Relaxed crystal structures

USbS (P4/nmm), relaxed in r2SCAN+rVV10:
{"group": "P4/nmm", "origin": 2, "cell": {"a": 4.11, "c": 8.631}, "sites": [["U", "2c", 0.25, 0.25, 0.3014], ["Sb", "2a", 0.75, 0.25, 0], ["S", "2c", 0.25, 0.25, 0.6286]]}

USbS (P4/nmm), relaxed in PBE:
{"group": "P4/nmm", "origin": 2, "cell": {"a": 4.078, "c": 8.423}, "sites": [["U", "2c", 0.25, 0.25, 0.3075], ["Sb", "2a", 0.75, 0.25, 0], ["S", "2c", 0.25, 0.25, 0.6335]]}

USbP (P4/nmm), relaxed in r2SCAN+rVV10:
{"group": "P4/nmm", "origin": 2, "cell": {"a": 4.069, "c": 8.444}, "sites": [["U", "2c", 0.25, 0.25, 0.3111], ["Sb", "2a", 0.75, 0.25, 0], ["P", "2c", 0.25, 0.25, 0.6389]]}

USbN (P4/nmm), relaxed in r2SCAN+rVV10:
{"group": "P4/nmm", "origin": 2, "cell": {"a": 4.126, "c": 7.437}, "sites": [["U", "2c", 0.25, 0.25, 0.3598], ["Sb", "2a", 0.75, 0.25, 0], ["N", "2b", 0.75, 0.25, 0.5]]}

USbS (I4/mmm), relaxed in r2SCAN+rVV10:
{"group": "I4/mmm", "cell": {"a": 4.111, "c": 17.349}, "sites": [["U", "4e", 0, 0, 0.1514], ["Sb", "4c", 0, 0.5, 0], ["S", "4e", 0, 0, 0.3137]]}

USbN (I4/mmm), relaxed in r2SCAN+rVV10:
{"group": "I4/mmm", "cell": {"a": 4.132, "c": 14.898}, "sites": [["U", "4e", 0, 0, 0.1798], ["Sb", "4c", 0, 0.5, 0], ["N", "4d", 0, 0.5, 0.25]]}

USbS (I4/mmm), relaxed in PBE:
{"group": "I4/mmm", "cell": {"a": 4.069, "c": 16.952}, "sites": [["U", "4e", 0, 0, 0.1559], ["Sb", "4c", 0, 0.5, 0], ["S", "4e", 0, 0, 0.3165]]}
